Relaxed structures: F-43m ZnSe(100) on I41/a SrZnF4(001)

2 cells of ZnSe(100) on 1 of SrZnF4(001), with [001] along [100]; the film is strained by −3.9% and −3.9% in the plane and +4.4% along its normal. The learned potential PET-MAD placed the film on the substrate, for up to three pairs of terminations. DFT then relaxed up to 6 Å on each side of the interface, with the rest of the substrate held and the rest of the film rigid, and the same atoms of each slab alone.

The interface (28 F, 14 Se, 7 Sr and 21 Zn atoms), relaxed in r2SCAN+rVV10:
70
Lattice="5.4266 0 0 0 5.4266 0 0 0 53.76" pbc="T T F"
F 4.369 1.279 7.212
F 1.059 4.148 7.213
Zn 5.425 0 8.11
Sr 2.713 2.712 8.166
F 1.378 0.928 9.11
F 4.059 4.487 9.118
F 4.037 1.826 10.079
F 1.401 3.589 10.084
Sr 2.713 5.425 11.04
Zn 0 2.714 11.054
F 0.899 1.335 12.041
F 4.529 4.092 12.042
F 3.623 1.348 12.941
F 1.803 4.079 12.941
Sr 0 0 13.944
Zn 2.713 2.713 13.944
F 1.348 1.803 14.947
F 4.079 3.623 14.947
F 4.079 0.91 15.829
F 1.348 4.517 15.829
Zn 2.713 0 16.832
Sr 0 2.713 16.832
F 1.803 1.366 17.834
F 3.623 4.061 17.834
F 4.517 1.366 18.717
F 0.91 4.061 18.717
Zn 0 0 19.719
Sr 2.713 2.713 19.719
F 1.366 0.91 20.722
F 4.061 4.517 20.722
F 4.112 1.769 21.576
F 1.308 3.659 21.571
Zn 5.423 2.717 22.618
Sr 2.711 5.424 22.583
F 1.239 1.635 23.614
F 4.18 3.788 23.625
F 3.898 1.195 24.414
F 1.514 4.222 24.408
Zn 2.701 2.705 24.841
Sr 5.412 5.411 25.918
F 1.678 1.756 26.258
F 3.713 3.649 26.265
Zn 2.694 2.698 27.848
Se 4.216 1.166 28.624
Se 1.169 4.226 28.625
Zn 5.405 2.695 30.104
Zn 2.693 5.409 30.115
Se 1.346 1.353 31.589
Se 4.038 4.037 31.589
Zn 5.405 5.408 33.046
Zn 2.692 2.695 33.071
Se 4.049 1.338 34.533
Se 1.335 4.052 34.533
Zn 5.405 2.695 36.006
Zn 2.692 5.408 36.006
Se 1.335 1.338 37.48
Se 4.049 4.052 37.48
Zn 2.692 2.695 38.954
Zn 5.405 5.408 38.954
Se 4.049 1.338 40.427
Se 1.335 4.052 40.427
Zn 5.405 2.695 41.901
Zn 2.692 5.408 41.901
Se 1.325 1.347 43.372
Se 4.057 4.04 43.372
Zn 2.69 2.693 44.861
Zn 5.404 5.408 44.859
Se 3.84 1.127 46.383
Se 1.547 4.263 46.383
Zn 5.406 2.697 46.544

The strained slab of F-43m ZnSe(100) alone (14 Se and 14 Zn atoms), relaxed in r2SCAN+rVV10:
28
Lattice="5.4266 0 0 0 5.4266 0 0 0 32" pbc="T T F"
Zn 2.685 2.694 6.941
Se 4.252 1.124 7.098
Se 1.117 4.261 7.101
Zn 5.401 2.688 8.62
Zn 2.688 5.402 8.623
Se 1.344 1.346 10.111
Se 4.031 4.032 10.11
Zn 2.689 2.688 11.59
Zn 5.402 5.401 11.566
Se 4.043 1.33 13.048
Se 1.33 4.043 13.048
Zn 5.4 2.687 14.521
Zn 2.687 5.4 14.521
Se 1.33 1.33 15.995
Se 4.043 4.043 15.995
Zn 2.687 2.687 17.469
Zn 5.4 5.4 17.469
Se 4.043 1.33 18.942
Se 1.33 4.043 18.942
Zn 5.4 2.687 20.416
Zn 2.687 5.4 20.416
Se 1.32 1.338 21.887
Se 4.051 4.032 21.887
Zn 2.684 2.685 23.376
Zn 5.398 5.399 23.374
Se 3.834 1.118 24.898
Se 1.542 4.255 24.898
Zn 5.4 2.688 25.059

The interface (28 F, 14 Se, 7 Sr and 21 Zn atoms), relaxed in r2SCAN+rVV10:
70
Lattice="5.4266 0 0 0 5.4266 0 0 0 53.76" pbc="T T F"
F 4.369 1.279 6.504
F 1.059 4.148 6.505
Zn 5.425 0 7.403
Sr 2.713 2.712 7.458
F 1.378 0.928 8.402
F 4.059 4.487 8.41
F 4.037 1.826 9.371
F 1.401 3.589 9.376
Zn 0 2.714 10.347
Sr 2.713 5.425 10.332
F 0.899 1.335 11.333
F 4.529 4.092 11.334
F 3.623 1.348 12.234
F 1.803 4.079 12.234
Sr 0 0 13.236
Zn 2.713 2.713 13.236
F 1.348 1.803 14.239
F 4.079 3.623 14.239
F 4.079 0.91 15.121
F 1.348 4.517 15.121
Zn 2.713 0 16.124
Sr 0 2.713 16.124
F 1.803 1.366 17.127
F 3.623 4.061 17.127
F 4.517 1.366 18.009
F 0.91 4.061 18.009
Zn 0 0 19.012
Sr 2.713 2.713 19.012
F 1.366 0.91 20.014
F 4.061 4.517 20.014
F 4.135 1.808 20.838
F 1.344 3.616 20.929
Sr 2.727 0.013 21.862
Zn 5.389 2.737 21.98
F 4.552 4.243 22.904
F 1.155 1.51 22.964
F 4.02 1.653 23.462
F 1.675 4.001 23.735
Zn 2.686 2.581 24.569
Sr 0.064 0.148 24.744
F 2.289 0.841 25.304
Se 3.65 3.674 26.465
F 0.484 0.727 27.182
Zn 2.049 4.984 27.806
Zn 4.737 2.173 28.005
Se 0.74 3.571 29.34
Se 3.349 0.828 29.398
Zn 4.762 4.885 30.806
Zn 2.026 2.217 30.865
Se 0.664 0.835 32.304
Se 3.403 3.562 32.315
Zn 4.746 2.198 33.781
Zn 2.033 4.911 33.781
Se 3.389 0.841 35.255
Se 0.676 3.554 35.255
Zn 2.033 2.198 36.728
Zn 4.746 4.911 36.728
Se 0.676 0.841 38.202
Se 3.389 3.554 38.202
Zn 4.746 2.198 39.676
Zn 2.033 4.911 39.676
Se 3.389 0.841 41.149
Se 0.676 3.554 41.149
Zn 2.044 2.184 42.619
Zn 4.732 4.923 42.62
Se 0.678 0.839 44.106
Se 3.389 3.554 44.105
Zn 5.066 2.514 45.509
Zn 1.717 4.591 45.512
Se 0.672 3.558 47.26

The strained slab of F-43m ZnSe(100) alone (14 Se and 14 Zn atoms), relaxed in r2SCAN+rVV10:
28
Lattice="5.4266 0 0 0 5.4266 0 0 0 34.56" pbc="T T F"
Se 3.362 3.555 6.724
Zn 4.391 2.536 8.495
Zn 2.343 4.583 8.495
Se 3.367 0.846 9.904
Se 0.653 3.559 9.904
Zn 1.992 2.184 11.388
Zn 4.74 4.933 11.389
Se 3.366 3.558 12.847
Se 0.653 0.845 12.872
Zn 4.723 2.203 14.33
Zn 2.01 4.916 14.33
Se 3.367 0.846 15.804
Se 0.653 3.559 15.804
Zn 2.01 2.203 17.277
Zn 4.723 4.916 17.277
Se 0.653 0.846 18.751
Se 3.367 3.559 18.751
Zn 4.723 2.203 20.225
Zn 2.01 4.916 20.225
Se 3.367 0.846 21.698
Se 0.653 3.559 21.698
Zn 2.021 2.189 23.168
Zn 4.71 4.928 23.169
Se 0.655 0.844 24.655
Se 3.366 3.558 24.654
Zn 5.043 2.518 26.058
Zn 1.695 4.595 26.061
Se 0.649 3.563 27.809
